Relaxed structures: Im-3m Nb(110) on Pm-3m LaAlO3(110)

8 cells of Nb(110) on 3 of LaAlO3(110), with [001] along [1-11]; the film is strained by −0.8% and −0.8% in the plane and +1.4% along its normal. The learned potential PET-MAD placed the film on the substrate, for up to three pairs of terminations. DFT then relaxed up to 6 Å on each side of the interface, with the rest of the substrate held and the rest of the film rigid, and the same atoms of each slab alone.

The interface (Al21La21Nb40O63), relaxed in r2SCAN+rVV10:
145
Lattice="3.7748 5.3384 0 -7.5497 5.3384 0 0 0 43.2" pbc="T T F"
O -5.662 4.324 7.025
O -1.887 4.324 7.025
O 1.888 4.324 7.025
O 0.001 2.528 7.926
O -3.774 7.867 7.926
O 0.001 7.867 7.926
La -3.774 5.275 7.99
La 0.001 5.275 7.99
La -3.774 10.614 7.99
Al -1.886 2.825 8.099
Al 1.889 2.824 8.099
Al -1.886 8.163 8.099
O -5.661 6.617 9.234
O -1.886 6.617 9.234
O 1.889 6.617 9.234
O -1.887 3.895 9.552
O 1.887 3.895 9.552
O -1.887 9.234 9.552
O 0 0.019 10.71
La -0.002 2.647 10.735
Al -5.661 5.342 10.709
Al -1.886 5.342 10.709
Al 1.888 5.342 10.709
O -3.774 5.357 10.71
O 0 5.357 10.71
La -3.777 7.986 10.735
La -0.002 7.985 10.735
O -1.887 1.38 12.003
O -5.662 6.718 12.003
O -1.887 6.718 12.003
O -5.66 4.064 12.118
O -1.885 4.064 12.118
O 1.889 4.064 12.118
La 0 0 13.386
O -3.775 2.669 13.386
Al -1.887 2.669 13.386
O 0 2.669 13.386
Al 1.887 2.669 13.386
La -3.775 5.338 13.386
La 0 5.338 13.386
O -3.775 8.008 13.386
Al -1.887 8.008 13.386
O -1.887 1.335 14.72
O -5.662 4.004 14.72
O -1.887 4.004 14.72
O 1.887 4.004 14.72
O -5.662 6.673 14.72
O -1.887 6.673 14.72
O 0 0 16.055
La -3.775 2.669 16.055
La 0 2.669 16.055
Al -5.662 5.338 16.055
O -3.775 5.338 16.055
Al -1.887 5.338 16.055
O 0 5.338 16.055
Al 1.887 5.338 16.055
La -3.775 8.008 16.055
O -1.887 1.335 17.39
O -5.662 4.004 17.39
O -1.887 4.004 17.39
O 1.887 4.004 17.39
O -5.662 6.673 17.39
O -1.887 6.673 17.39
La 0 0 18.724
O -3.775 2.669 18.724
Al -1.887 2.669 18.724
O 0 2.669 18.724
Al 1.887 2.669 18.724
La -3.775 5.338 18.724
La 0 5.338 18.724
O -3.775 8.008 18.724
Al -1.887 8.008 18.724
O -5.65 4.032 20.023
O 1.876 4.021 20.034
O -1.886 1.364 20.087
O -1.889 4.028 20.05
O -5.653 6.697 20.09
O -1.898 6.705 20.109
O 3.764 5.336 21.339
La -3.762 2.668 21.406
La -0.01 2.669 21.393
Al -5.673 5.326 21.384
Al -1.877 5.333 21.42
Al 1.888 5.333 21.383
O -3.775 5.351 21.418
O 0.009 5.367 21.373
La -3.778 7.995 21.377
O -1.919 9.282 22.644
O -1.833 3.952 22.703
O 1.865 3.96 22.677
O -5.74 6.606 22.805
O 1.927 6.63 22.813
O -1.854 6.583 22.855
O -3.774 2.703 23.975
O -3.792 7.91 23.953
Al -5.651 8.015 24.017
Al -1.916 8.04 24.006
La -3.79 10.653 24.039
Al -1.866 2.717 24.095
La -3.803 5.29 24.081
La 0.047 5.36 24.076
O 0.017 2.699 24.174
O -2.021 9.369 25.299
O 2.001 3.95 25.373
O -1.917 4.192 25.458
Nb 0.484 2.652 26.712
Nb -4.267 8.064 26.81
Nb 2.217 5.421 26.946
Nb -6.009 5.497 26.92
Nb -2.472 2.656 26.951
Nb -0.61 5.358 27.049
Nb -1.426 8.07 26.981
Nb -3.232 5.438 27.111
Nb -0.478 1.392 29.231
Nb -3.328 9.437 29.232
Nb -1.409 4.015 29.282
Nb 1.427 4.041 29.252
Nb -4.294 4.081 29.309
Nb 0.452 6.7 29.323
Nb -5.216 6.782 29.289
Nb -2.401 6.753 29.296
Nb -2.381 2.731 31.606
Nb 0.45 2.731 31.606
Nb -6.156 5.401 31.606
Nb -3.325 5.401 31.606
Nb -0.494 5.401 31.606
Nb 2.338 5.401 31.606
Nb -4.268 8.07 31.606
Nb -1.437 8.07 31.606
Nb -0.496 1.395 33.977
Nb -4.27 4.065 33.977
Nb -1.439 4.065 33.977
Nb 1.392 4.065 33.977
Nb -5.214 6.734 33.977
Nb -2.383 6.734 33.977
Nb 0.448 6.734 33.977
Nb -3.327 9.403 33.977
Nb -2.383 2.728 36.226
Nb 0.448 2.728 36.226
Nb -6.158 5.397 36.226
Nb -3.327 5.397 36.226
Nb -0.496 5.397 36.226
Nb 2.336 5.397 36.226
Nb -4.27 8.066 36.226
Nb -1.439 8.066 36.226

The strained slab of Im-3m Nb(110) alone (Nb40), relaxed in r2SCAN+rVV10:
40
Lattice="3.7748 5.3384 0 -7.5497 5.3384 0 0 0 22.4" pbc="T T F"
Nb -2.378 2.752 6.617
Nb 0.453 2.752 6.617
Nb -6.153 5.421 6.617
Nb -3.322 5.421 6.617
Nb -0.491 5.421 6.617
Nb 2.34 5.421 6.617
Nb -4.266 8.09 6.617
Nb -1.435 8.09 6.617
Nb -0.49 1.417 8.86
Nb -4.265 4.087 8.86
Nb -1.434 4.087 8.86
Nb 1.397 4.087 8.86
Nb -5.209 6.756 8.86
Nb -2.377 6.756 8.86
Nb 0.454 6.756 8.86
Nb -3.321 9.425 8.86
Nb -2.377 2.752 11.197
Nb 0.454 2.752 11.197
Nb -6.152 5.421 11.197
Nb -3.321 5.421 11.197
Nb -0.49 5.421 11.197
Nb 2.341 5.421 11.197
Nb -4.264 8.091 11.197
Nb -1.433 8.091 11.197
Nb -0.492 1.416 13.569
Nb -4.266 4.085 13.569
Nb -1.435 4.085 13.569
Nb 1.396 4.085 13.569
Nb -5.21 6.755 13.569
Nb -2.379 6.755 13.569
Nb 0.452 6.755 13.569
Nb -3.323 9.424 13.569
Nb -2.379 2.749 15.817
Nb 0.452 2.749 15.817
Nb -6.154 5.418 15.817
Nb -3.323 5.418 15.817
Nb -0.492 5.418 15.817
Nb 2.34 5.418 15.817
Nb -4.266 8.087 15.817
Nb -1.435 8.087 15.817
